Relaxed structures from a DFT study of the aqueous equilibrium [FeCl5(H2O)]²⁻ + Cl⁻ ⇌ [FeCl6]³⁻ + H2O

They can include metastable forms and fragments. Learned potentials proposed many of the starting structures.

A dissolved species (6 Cl and 1 Fe atoms, charge -3, sextet), relaxed in B3LYP-D4 in a continuum of water:
7
pbc="F F F"
Fe 0 0 0
Cl -1.748 1.118 -1.323
Cl 1.748 -1.118 1.322
Cl -1.008 0.876 2.067
Cl 1.008 -0.876 -2.067
Cl -1.406 -2.01 0.161
Cl 1.406 2.01 -0.161

A dissolved species with 12 outer waters (6 Cl, 1 Fe, 24 H and 12 O atoms, charge -3, sextet), relaxed in B3LYP-D4 in a continuum of water:
43
pbc="F F F"
Fe -0.346 -2.329 -0.954
Cl -1.819 -0.356 -0.604
Cl 1.174 -4.216 -1.168
Cl -1.015 -3.014 1.299
Cl 0.357 -1.443 -3.126
Cl -2.102 -3.523 -1.931
Cl 1.588 -1.013 0.023
O 1.284 -3.083 3.515
H 0.495 -3.117 2.937
H 2.01 -3.289 2.883
O -1.34 2.657 -1.521
H -1.568 1.729 -1.303
H -0.799 2.943 -0.742
O 0.816 5.466 2.024
H 0.612 4.634 1.532
H 0.192 6.118 1.672
O -2.567 -0.29 -3.81
H -2.767 -0.226 -2.859
H -1.678 -0.699 -3.795
O 2.308 1.989 -0.802
H 2.195 1.063 -0.506
H 1.859 1.99 -1.682
O -3.658 4.16 -1.606
H -2.834 3.619 -1.554
H -3.949 4.252 -0.687
O 3.082 -3.47 1.377
H 2.597 -4.056 0.765
H 2.843 -2.589 1.023
O 1.369 -0.286 3.102
H 1.315 -1.21 3.437
H 1.552 -0.425 2.15
O -0.868 1.088 2.134
H -0.158 0.572 2.581
H -1.139 0.533 1.375
O 0.269 3.143 0.665
H 1.058 2.753 0.211
H -0.087 2.421 1.241
O 0.79 1.785 -3.12
H 0.656 0.815 -3.108
H -0.006 2.145 -2.664
O -0.68 -6.136 0.63
H -0.059 -5.811 -0.051
H -0.987 -5.293 1.017

A dissolved species with 12 outer waters (6 Cl, 1 Fe, 24 H and 12 O atoms, charge -3, sextet), relaxed in B3LYP-D4 in a continuum of water:
43
pbc="F F F"
Fe -0.83 0.789 0.251
Cl -1.667 2.609 -1.027
Cl 0.048 -1.131 1.613
Cl -1.396 1.951 2.318
Cl -0.217 -0.416 -1.832
Cl -3.024 -0.278 0.232
Cl 1.408 1.744 0.354
O 1.706 -2.731 -0.486
H 1.282 -2.279 -1.239
H 1.242 -2.319 0.277
O -0.052 2.879 -3.784
H 0.866 2.818 -3.423
H -0.611 2.698 -3
O -2.825 -0.177 4.28
H -2.461 0.472 3.643
H -2.846 -1.017 3.768
O -0.541 -0.307 5.914
H 0.114 0.073 5.289
H -1.377 -0.301 5.395
O -2.722 -2.423 2.577
H -3.052 -1.88 1.832
H -1.756 -2.345 2.455
O -2.19 -2.896 -1.47
H -1.526 -2.249 -1.785
H -2.675 -2.364 -0.811
O -0.566 5.453 -4.588
H -0.384 5.474 -5.539
H -0.368 4.522 -4.316
O -0.375 -4.778 -0.44
H 0.426 -4.219 -0.437
H -1.075 -4.164 -0.757
O 2.419 2.646 -2.589
H 2.669 1.726 -2.848
H 2.092 2.527 -1.674
O 2.826 -0.063 -3.038
H 3.234 -0.261 -2.162
H 1.878 -0.222 -2.869
O 3.569 -0.564 -0.393
H 2.929 0.104 -0.071
H 3.063 -1.404 -0.361
O 1.155 0.809 3.921
H 1.123 0.076 3.275
H 0.489 1.419 3.548
